Relaxed surfaces of Ti2C (Fd-3m)

Miller indices refer to the conventional cell with roughly a = 8.6 Å. A slab's termination, or an adsorbate's site, needn't be the most stable one. Unless it was free, the lattice is the bulk crystal's, which may come from another functional.

A (111) slab (24 C and 48 Ti atoms), relaxed in r2SCAN:
72
Lattice="6.0957 0 0 0 10.5581 0 0 0 29.6315" pbc="T T F"
Ti 1.517 0.946 8.68
Ti 4.586 0.978 8.686
Ti 0.019 3.396 8.673
Ti 3.027 3.379 8.672
Ti 1.53 6.093 8.729
Ti 4.581 6.165 8.723
Ti 0.009 8.832 8.733
Ti 3.049 8.827 8.735
C 1.529 4.359 9.804
C -0.001 7.017 9.752
C 3.062 7.014 9.753
C 4.576 9.723 9.778
C 1.53 9.754 9.777
Ti 4.578 7.974 11.044
Ti 1.529 2.726 11.102
Ti 0.094 5.26 11.086
Ti 2.967 5.259 11.085
Ti 1.53 7.921 11.08
Ti 3.097 10.507 11.082
Ti 6.057 10.506 11.084
Ti 4.58 2.654 11.16
C 4.578 0.888 12.332
C 0.009 3.521 12.345
C 3.051 3.52 12.344
C 1.531 6.149 12.368
C 3.062 8.81 12.365
C 6.094 8.81 12.367
Ti 3.131 1.805 13.54
Ti 6.025 1.804 13.54
Ti 4.577 4.313 13.536
Ti 1.531 4.384 13.475
Ti 0.079 7.086 13.517
Ti 2.981 7.086 13.517
Ti 1.53 9.593 13.529
Ti 4.578 9.694 13.464
C 4.578 2.64 14.816
C 1.53 7.919 14.816
Ti 4.577 0.966 16.095
Ti 3.131 3.474 16.091
Ti 6.025 3.475 16.091
Ti 1.53 6.245 16.103
Ti 0.079 8.751 16.115
Ti 2.981 8.751 16.115
Ti 1.531 0.895 16.156
Ti 4.578 6.143 16.168
C 0.009 1.758 17.287
C 3.051 1.759 17.288
C 4.578 4.391 17.299
C 3.062 7.027 17.266
C 6.094 7.027 17.265
C 1.531 9.688 17.264
Ti 0.094 0.019 18.546
Ti 2.967 0.02 18.546
Ti 1.529 2.553 18.529
Ti 4.58 2.626 18.472
Ti 3.097 5.33 18.549
Ti 6.057 5.331 18.548
Ti 1.53 7.916 18.551
Ti 4.578 7.863 18.587
C 1.529 0.92 19.827
C 1.53 6.083 19.855
C 4.576 6.115 19.854
C -0.001 8.82 19.879
C 3.062 8.823 19.879
Ti 4.586 4.301 20.945
Ti 0.009 7.005 20.899
Ti 3.049 7.01 20.896
Ti 1.53 9.745 20.902
Ti 4.581 9.673 20.908
Ti 0.019 1.883 20.959
Ti 3.027 1.9 20.96
Ti 1.517 4.333 20.951

A (100) slab (12 C and 24 Ti atoms), relaxed in r2SCAN:
36
Lattice="6.0957 0 0 0 6.0957 0 0 0 25.5849" pbc="T T F"
C 1.524 1.509 7.334
C 1.524 4.586 7.334
Ti 0.101 3.048 7.512
Ti 2.947 3.048 7.512
Ti 0.125 0 7.552
Ti 2.923 0 7.552
Ti 1.524 1.581 9.52
Ti 1.524 4.515 9.52
Ti 4.572 1.61 9.598
C 0.014 3.048 9.578
C 3.034 3.048 9.578
Ti 4.572 4.485 9.598
C 4.572 1.526 11.711
Ti 3.127 3.048 11.666
Ti 6.016 3.048 11.666
C 4.572 4.569 11.711
Ti 3.133 0 11.767
Ti 6.011 0 11.767
Ti 4.572 1.439 13.818
Ti 4.572 4.657 13.818
C 0.002 0 13.874
C 3.046 0 13.874
Ti 1.524 1.444 13.919
Ti 1.524 4.651 13.919
Ti 0.087 0 15.987
Ti 2.961 0 15.987
C 1.524 1.538 16.007
C 1.524 4.558 16.007
Ti 0.057 3.048 16.065
Ti 2.991 3.048 16.065
Ti 4.572 1.648 18.033
Ti 4.572 4.447 18.033
Ti 1.524 1.625 18.073
Ti 1.524 4.471 18.073
C 3.063 3.048 18.251
C 6.081 3.048 18.251

A (511) slab (28 C and 56 Ti atoms), relaxed in r2SCAN with the first 36 atoms held:
84
Lattice="6.0957 0 0 -3.0479 15.8372 0 0 0 27.5891" pbc="T T F"
Ti 0.077 5.294 11.477
Ti 2.971 5.294 11.477
Ti -1.524 13.138 11.456
Ti 1.524 13.109 11.561
C 1.524 6.745 11.944
Ti 1.524 0.382 12.327
Ti 4.572 0.353 12.432
Ti 0.077 8.197 12.411
Ti 2.971 8.197 12.411
C 0 1.76 12.773
C 3.048 1.76 12.773
C 1.524 9.678 12.773
Ti 1.524 3.167 13.115
Ti 0.077 11.16 13.136
Ti 2.971 11.16 13.136
Ti 4.572 3.137 13.22
C 1.524 12.611 13.603
Ti 1.524 6.248 13.986
Ti 4.572 6.218 14.091
Ti 0.077 14.063 14.07
Ti 2.971 14.063 14.07
C 0 7.625 14.432
C 3.048 7.625 14.432
C 1.524 15.544 14.432
Ti -0.077 1.188 14.795
Ti 3.125 1.188 14.795
Ti 1.524 9.032 14.774
Ti -1.524 9.003 14.879
C 4.572 2.64 15.262
Ti 1.524 12.114 15.645
Ti -0.077 4.091 15.729
Ti 3.125 4.091 15.729
Ti -1.524 12.084 15.75
C 4.572 5.572 16.091
C 0 13.491 16.091
C 3.048 13.491 16.091
Ti -1.524 14.506 7.529
Ti 1.524 14.502 7.628
C 3.064 0.051 7.761
C 6.08 0.051 7.761
Ti 1.524 1.375 8.318
Ti 4.572 1.351 8.367
Ti -0.113 12.298 9.103
Ti 3.161 12.298 9.103
Ti 1.524 4.476 9.163
Ti 4.572 4.471 9.223
C -0.017 5.896 9.381
C 3.064 5.896 9.381
C -1.524 13.778 9.466
Ti 1.524 7.225 9.92
Ti 4.572 7.196 9.921
Ti -0.062 15.264 9.857
Ti 3.11 15.264 9.857
C 1.524 0.875 10.312
Ti 0.081 2.347 10.744
Ti 2.967 2.347 10.744
Ti -1.524 10.329 10.704
Ti 1.524 10.296 10.797
C 1.524 3.824 11.131
C -0.001 11.712 11.091
C 3.049 11.712 11.091
Ti -0.077 7.094 16.446
Ti 3.125 7.094 16.446
Ti 1.524 14.886 16.443
Ti -1.524 14.881 16.526
C -1.524 8.5 17.02
Ti -0.118 9.999 17.221
Ti 3.166 9.999 17.221
Ti 1.524 2.031 17.327
Ti 4.572 2.119 17.317
C 0.008 3.51 17.742
C 3.04 3.51 17.742
C -1.524 11.395 17.814
Ti 4.572 4.888 18.077
Ti -0.098 12.916 18.07
Ti 3.146 12.916 18.07
Ti 1.524 4.842 18.25
C -1.524 14.329 18.648
Ti -2.93 15.828 18.839
Ti -0.118 15.828 18.839
C 1.524 1.361 19.437
Ti 0.126 2.852 19.711
Ti 2.922 2.852 19.711
C 1.524 4.168 20.102

A (511) slab (28 C and 56 Ti atoms), relaxed in r2SCAN with the first 31 atoms held:
84
Lattice="6.0957 0 0 -3.0479 15.8372 0 0 0 25.9301" pbc="T T F"
C 1.524 3.813 11.114
C 0 11.731 11.114
C 3.048 11.731 11.114
Ti 0.077 5.294 11.477
Ti 2.971 5.294 11.477
Ti -1.524 13.138 11.456
Ti 1.524 13.109 11.561
C 1.524 6.745 11.944
Ti 1.524 0.382 12.327
Ti 4.572 0.353 12.432
Ti 0.077 8.197 12.411
Ti 2.971 8.197 12.411
C 0 1.76 12.773
C 3.048 1.76 12.773
C 1.524 9.678 12.773
Ti 1.524 3.167 13.115
Ti 0.077 11.16 13.136
Ti 2.971 11.16 13.136
Ti 4.572 3.137 13.22
C 1.524 12.611 13.603
Ti 1.524 6.248 13.986
Ti 4.572 6.218 14.091
Ti 0.077 14.063 14.07
Ti 2.971 14.063 14.07
C 0 7.625 14.432
C 3.048 7.625 14.432
C 1.524 15.544 14.432
Ti -0.077 1.188 14.795
Ti 3.125 1.188 14.795
Ti 1.524 9.032 14.774
Ti -1.524 9.003 14.879
Ti -0.119 6.469 7.534
Ti 3.167 6.469 7.534
Ti -1.524 14.526 7.511
Ti 1.524 14.572 7.551
C -0.009 0.084 7.713
C 3.057 0.084 7.713
C -1.524 7.966 7.738
Ti 1.524 1.405 8.289
Ti 4.572 1.388 8.318
Ti -0.117 9.361 8.337
Ti 3.165 9.361 8.337
C -1.524 10.851 8.539
Ti 4.572 4.492 9.006
Ti 1.524 4.438 9.131
Ti -0.08 12.263 9.097
Ti 3.128 12.263 9.097
C -1.524 13.766 9.437
C -0.008 5.842 9.463
C 3.056 5.842 9.463
Ti 4.572 7.295 9.846
Ti -0.053 15.267 9.815
Ti 3.101 15.267 9.815
Ti 1.524 7.237 9.89
C 1.524 0.865 10.299
Ti 0.077 2.329 10.741
Ti 2.971 2.329 10.741
Ti -1.524 10.324 10.677
Ti 1.524 10.324 10.769
C 4.572 2.66 15.24
Ti -0.05 4.099 15.726
Ti 3.098 4.099 15.726
Ti -1.524 12.033 15.691
Ti 1.524 12.116 15.675
C 4.572 5.59 16.104
C -0.019 13.511 16.095
C 3.067 13.511 16.095
Ti -0.077 7.081 16.448
Ti 3.125 7.081 16.448
Ti 1.524 14.916 16.397
Ti -1.524 14.873 16.634
C -1.524 8.488 17.007
Ti 4.572 2.14 17.237
Ti 1.524 2.165 17.224
Ti -0.114 9.973 17.218
Ti 3.162 9.973 17.218
C 0.009 3.452 17.833
C 3.039 3.452 17.833
C -1.524 11.352 17.775
Ti 1.524 4.807 17.991
Ti 4.572 4.845 18.033
Ti -0.12 12.848 18.057
Ti 3.168 12.848 18.057
C -1.524 14.144 18.469

A (111) slab (12 C and 24 Ti atoms), relaxed in r2SCAN with the first 12 atoms held:
36
Lattice="6.0957 0 0 -3.0479 5.2791 0 0 0 28.3557" pbc="T T F"
Ti -1.524 2.729 12.327
Ti -2.971 5.235 12.327
Ti -0.077 5.235 12.327
Ti 1.524 2.64 12.39
C 1.524 0.88 13.54
C 0 3.519 13.54
C 3.048 3.519 13.54
Ti -1.524 4.399 14.69
Ti 0.077 1.804 14.753
Ti 2.971 1.804 14.753
Ti 1.524 4.31 14.753
C 1.524 2.64 16.029
Ti -0.093 1.706 7.372
Ti 3.141 1.706 7.372
Ti -1.524 4.399 7.436
Ti 1.524 4.507 7.372
C 3.05 0.001 8.559
C 6.094 0.001 8.559
C 4.572 2.637 8.559
Ti 4.572 0.88 9.725
Ti 1.524 0.792 9.779
Ti -0.076 3.563 9.779
Ti 3.124 3.563 9.779
C -1.524 4.399 11.055
Ti 4.572 0.88 17.31
Ti 1.524 0.964 17.291
Ti 0.073 3.477 17.291
Ti 2.975 3.477 17.291
C 0 1.76 18.511
C 3.047 1.76 18.511
C 1.524 4.399 18.511
Ti 1.524 2.64 19.644
Ti 3.144 0.055 19.736
Ti 6 0.055 19.736
Ti 4.572 2.529 19.736
C 4.572 0.88 20.811

A (211) slab (24 C and 48 Ti atoms), relaxed in r2SCAN with the first 36 atoms held:
72
Lattice="6.0957 0 0 0 14.9315 0 0 0 26.0935" pbc="T T F"
C 0 9.954 10.825
C 3.048 9.954 10.825
Ti 0.077 13.719 10.78
Ti 2.971 13.719 10.78
Ti 3.125 6.19 10.869
Ti 6.019 6.19 10.869
Ti 1.524 11.167 11.616
C 1.524 0 11.705
Ti 4.572 3.827 11.705
C 4.572 7.466 11.705
Ti 4.572 11.104 11.705
Ti 1.524 3.764 11.794
Ti 3.125 8.741 12.54
Ti 6.019 8.741 12.54
Ti 0.077 1.213 12.629
Ti 2.971 1.213 12.629
C 0 4.977 12.585
C 3.048 4.977 12.585
Ti 4.572 6.19 13.375
C 1.524 2.489 13.464
Ti 1.524 6.127 13.464
C 4.572 9.954 13.464
Ti 1.524 13.782 13.464
Ti 4.572 13.719 13.553
C 0 0 14.344
C 3.048 0 14.344
Ti 0.077 3.764 14.3
Ti 2.971 3.764 14.3
Ti 3.125 11.167 14.389
Ti 6.019 11.167 14.389
Ti 1.524 1.213 15.135
Ti 4.572 1.15 15.224
C 1.524 4.977 15.224
Ti 4.572 8.804 15.224
C 4.572 12.443 15.224
Ti 1.524 8.741 15.313
Ti 3.152 1.265 7.481
Ti 5.991 1.265 7.481
C 4.572 2.596 8.172
Ti 4.572 13.886 8.188
Ti 1.524 13.779 8.297
C 3.058 0.019 9.1
C 6.085 0.019 9.1
Ti 0.082 11.176 9.128
Ti 2.966 11.176 9.128
Ti 3.162 3.716 9.185
Ti 5.982 3.716 9.185
Ti 4.572 1.267 9.932
C 4.572 5.057 9.866
Ti 1.524 8.856 9.934
C 1.524 12.446 9.921
Ti 1.524 1.18 9.96
Ti 4.572 8.758 10.051
Ti 0.048 6.177 16.138
Ti 3 6.177 16.138
C 3.05 9.957 16.13
C 6.093 9.957 16.13
Ti 3.137 13.752 16.078
Ti 6.007 13.752 16.078
C 4.572 14.881 16.802
Ti 1.524 3.829 16.931
Ti 4.572 3.82 16.948
Ti 4.572 11.157 16.883
C 1.524 7.455 16.98
Ti 1.524 11.08 17.038
Ti 0.099 8.728 17.849
Ti 2.949 8.728 17.849
C 3.058 4.868 17.904
C 6.085 4.868 17.904
Ti 4.572 6.11 18.505
Ti 1.524 6.118 18.56
C 1.524 9.867 18.592

A (311) slab (16 C and 32 Ti atoms), relaxed in r2SCAN with the first 19 atoms held:
48
Lattice="6.0957 0 0 -3.0479 10.1087 0 0 0 25.0641" pbc="T T F"
Ti 4.572 4.228 11.183
Ti -0.077 9.213 11.15
Ti 3.125 9.213 11.15
Ti 1.524 4.182 11.282
C 1.524 0.459 11.849
C 0 5.514 11.849
C 3.048 5.514 11.849
Ti -1.524 6.846 12.417
Ti 0.077 1.815 12.548
Ti 2.971 1.815 12.548
Ti 1.524 6.799 12.516
C 1.524 3.216 13.149
Ti 0.077 4.618 13.749
Ti 2.971 4.618 13.749
Ti -1.524 9.742 13.782
Ti 1.524 9.696 13.881
C 0 0.919 14.449
C 3.048 0.919 14.449
C 1.524 5.973 14.449
Ti -0.099 0.98 7.463
Ti 3.147 0.98 7.463
C 4.572 2.401 7.906
Ti 1.524 8.944 8.552
Ti -0.112 3.669 8.726
Ti 3.16 3.669 8.726
Ti -1.524 8.846 8.684
C -1.524 5.105 9.163
C -0.006 0.027 9.274
C 3.054 0.027 9.274
Ti 1.524 1.32 9.931
Ti 4.572 1.4 9.878
Ti -0.072 6.383 9.953
Ti 3.12 6.383 9.953
C -1.524 7.802 10.513
Ti 1.524 2.273 14.988
Ti 0.05 7.321 15.134
Ti 2.998 7.321 15.134
Ti 4.572 2.226 15.173
C 1.524 8.732 15.746
Ti 1.524 5.148 16.33
Ti -1.524 5.161 16.332
Ti 3.14 0.043 16.366
Ti 6.004 0.043 16.366
C 4.572 1.277 16.902
C -0.008 6.349 17.107
C 3.056 6.349 17.107
Ti -1.524 7.679 17.463
Ti 1.524 7.687 17.532

A (211) slab (24 C and 48 Ti atoms), relaxed in r2SCAN:
72
Lattice="6.0957 0 0 0 14.9315 0 0 0 25.2581" pbc="T T F"
Ti 0.057 11.172 7.493
Ti 2.899 11.173 7.494
Ti 1.478 8.889 8.248
C 1.478 12.496 8.156
Ti 4.526 8.794 8.349
Ti 1.477 1.107 8.365
Ti 4.525 1.151 8.412
C 4.526 5.048 8.367
Ti 3.093 6.172 9.124
Ti 5.959 6.172 9.124
Ti 0.003 13.732 9.082
Ti 2.951 13.732 9.083
C 2.995 9.971 9.154
C 6.056 9.971 9.154
Ti 4.526 3.829 9.918
Ti 1.478 11.225 9.949
C 4.526 7.464 9.976
Ti 4.526 11.118 10.017
C 1.477 14.891 10.006
C 4.525 14.896 9.959
Ti 1.478 3.715 10.088
C 3.009 4.96 10.835
C 6.043 4.961 10.835
Ti 0.004 1.16 10.869
Ti 2.95 1.16 10.869
Ti 3.077 8.743 10.852
Ti 5.975 8.743 10.852
Ti 1.478 6.124 11.714
Ti 4.526 6.196 11.673
Ti 1.477 13.76 11.739
C 1.477 2.495 11.754
C 4.526 9.953 11.776
Ti 4.525 13.763 11.806
C 3.001 0 12.629
C 6.049 0 12.629
Ti 0.026 3.763 12.573
Ti 2.93 3.763 12.573
Ti 3.074 11.168 12.685
Ti 5.978 11.169 12.685
Ti 1.477 1.168 13.452
Ti 4.525 1.171 13.519
C 1.478 4.979 13.482
Ti 4.526 8.807 13.544
C 4.525 12.436 13.504
Ti 1.478 8.735 13.585
Ti 0.029 6.188 14.406
Ti 2.927 6.188 14.406
C 2.995 9.971 14.424
C 6.057 9.971 14.424
Ti 3.052 13.772 14.389
Ti 5.998 13.772 14.39
Ti 1.478 3.814 15.241
Ti 4.526 11.216 15.17
C 1.477 0.035 15.299
C 4.525 0.04 15.252
Ti 4.526 3.707 15.309
C 1.478 7.468 15.282
Ti 1.478 11.102 15.34
C 3.009 4.961 16.104
C 6.043 4.961 16.104
Ti 0.045 8.759 16.134
Ti 2.911 8.759 16.134
Ti 3.051 1.199 16.176
Ti 5.999 1.2 16.175
Ti 1.477 13.781 16.846
Ti 1.478 6.137 16.909
C 1.478 9.883 16.891
Ti 4.525 13.825 16.894
Ti 4.526 6.042 17.01
C 4.526 2.436 17.102
Ti 3.105 3.759 17.765
Ti 5.947 3.759 17.764

A (221) slab (32 C and 64 Ti atoms), relaxed in r2SCAN with the first 47 atoms held:
96
Lattice="6.0957 0 0 0 18.2872 0 0 0 28.2949" pbc="T T F"
Ti 0.077 3.099 11.642
Ti 2.971 3.099 11.642
C 4.572 7.62 11.66
Ti 0.077 12.14 11.679
Ti 2.971 12.14 11.679
C 4.572 16.763 11.66
Ti 1.524 5.511 12.324
Ti 4.572 5.613 12.288
C 0 10.16 12.379
C 3.048 10.16 12.379
Ti 4.572 14.808 12.433
Ti 1.524 14.706 12.47
C 1.524 3.556 13.097
Ti 3.125 8.179 13.079
Ti 6.019 8.179 13.079
C 1.524 12.699 13.097
Ti 3.125 17.22 13.115
Ti 6.019 17.22 13.115
Ti 1.524 10.693 13.725
Ti 4.572 10.59 13.761
C 0 15.239 13.816
C 3.048 15.239 13.816
Ti 4.572 1.498 13.906
Ti 1.524 1.601 13.87
C 4.572 8.636 14.534
Ti 0.077 13.259 14.516
Ti 2.971 13.259 14.516
C 4.572 17.779 14.534
Ti 0.077 4.012 14.552
Ti 2.971 4.012 14.552
Ti 1.524 15.67 15.198
Ti 4.572 15.773 15.161
C 0 2.032 15.252
C 3.048 2.032 15.252
Ti 1.524 6.578 15.343
Ti 4.572 6.681 15.307
Ti 3.125 0.051 15.953
Ti 6.019 0.051 15.953
C 1.524 4.572 15.971
Ti 3.125 9.092 15.989
Ti 6.019 9.092 15.989
C 1.524 13.715 15.971
Ti 4.572 2.463 16.635
Ti 1.524 2.566 16.598
C 0 7.112 16.689
C 3.048 7.112 16.689
Ti 1.524 11.761 16.744
C 1.524 1.297 7.525
Ti 1.524 17.79 8.25
Ti 4.572 17.831 8.263
Ti 0.095 1.907 8.777
Ti 2.952 1.907 8.777
C 4.572 6.553 8.949
Ti 4.572 4.676 9.547
Ti 1.524 4.532 9.611
C 0.003 18.259 9.562
C 3.045 18.259 9.562
C 1.524 2.536 10.204
Ti 3.144 7.062 10.208
Ti 5.999 7.062 10.208
Ti 3.158 16.272 10.22
Ti 5.985 16.272 10.22
C 1.524 11.616 10.432
Ti 4.572 0.435 10.931
Ti 1.524 0.512 10.926
C 0.003 5.082 10.921
C 3.045 5.082 10.921
Ti 4.572 9.616 11.044
Ti 1.524 9.743 10.983
Ti 4.572 11.657 16.765
C 4.572 0.536 17.427
Ti 0.114 5.123 17.392
Ti 2.934 5.123 17.392
C 4.572 9.653 17.416
Ti 0.071 14.173 17.417
Ti 2.977 14.173 17.417
Ti 1.524 7.548 18.039
Ti 4.572 7.656 18.008
C 3.052 12.191 18.129
C 6.092 12.191 18.129
Ti 4.572 16.823 18.122
Ti 1.524 16.737 18.156
Ti 3.14 10.227 18.807
Ti 6.004 10.227 18.807
C 1.524 14.736 18.835
Ti 3.154 1.02 18.898
Ti 5.99 1.02 18.898
Ti 1.524 12.741 19.447
Ti 4.572 12.611 19.485
C 0.003 17.278 19.502
C 3.044 17.278 19.502
Ti 0.083 15.312 20.228
Ti 2.965 15.312 20.228
C 4.572 1.286 20.265
Ti 1.524 17.68 20.803
Ti 4.572 17.723 20.824

A (331) slab (24 C and 48 Ti atoms), relaxed in r2SCAN with the first 29 atoms held:
72
Lattice="6.0957 0 0 3.0479 13.2854 0 0 0 27.9871" pbc="T T F"
C 7.62 12.237 11.737
Ti 7.62 10.174 12.144
Ti 2.971 3.443 12.244
Ti 6.173 3.443 12.244
Ti 4.572 10.068 12.169
C 3.048 1.398 12.726
C 6.096 1.398 12.726
C 4.572 8.041 12.726
Ti 2.971 12.639 13.208
Ti 6.173 12.639 13.208
Ti 1.524 5.908 13.308
Ti 4.572 6.014 13.283
C 1.524 3.846 13.715
Ti 4.572 1.677 14.147
Ti 1.524 1.783 14.122
Ti 3.125 8.338 14.222
Ti 6.019 8.338 14.222
C 3.048 6.293 14.704
C 6.096 6.293 14.704
C 7.62 12.936 14.704
Ti 2.971 4.248 15.186
Ti 6.173 4.248 15.186
Ti 4.572 10.803 15.286
Ti 7.62 10.909 15.261
C 4.572 8.74 15.693
Ti 1.524 6.572 16.125
Ti 4.572 6.678 16.1
Ti 6.173 13.232 16.2
Ti 9.067 13.232 16.2
Ti 1.524 4.576 7.472
Ti 4.572 4.611 7.497
C 1.524 2.676 7.824
Ti 3.133 6.907 8.321
Ti 6.01 6.907 8.321
C 3.052 4.874 8.836
C 6.092 4.874 8.836
Ti 2.942 2.788 9.214
Ti 6.202 2.788 9.214
Ti 7.62 9.507 9.347
Ti 4.572 9.377 9.37
C 4.572 7.333 9.771
Ti 4.572 5.271 10.231
Ti 1.524 5.176 10.253
Ti 2.932 11.855 10.264
Ti 6.212 11.855 10.264
C 1.524 3.106 10.729
C 3.048 9.808 10.731
C 6.095 9.808 10.731
Ti 3.117 7.752 11.237
Ti 6.026 7.752 11.237
Ti 4.572 1.026 11.345
Ti 1.524 1.093 11.32
C 1.524 4.567 16.691
C 3.044 11.166 16.706
C 6.1 11.166 16.706
Ti 4.572 2.443 17.19
Ti 1.524 2.531 17.193
Ti 3.157 9.083 17.219
Ti 5.987 9.083 17.219
C 4.572 0.35 17.69
Ti 4.572 11.437 18.105
Ti 7.62 11.589 18.06
Ti 2.942 4.888 18.169
Ti 6.201 4.888 18.169
C 4.572 9.52 18.513
C 3.051 2.837 18.605
C 6.093 2.837 18.605
Ti 3.143 0.827 19.174
Ti 6.001 0.827 19.174
Ti 1.524 3.12 19.943
Ti 4.572 3.16 19.96
C 4.572 1.297 20.486
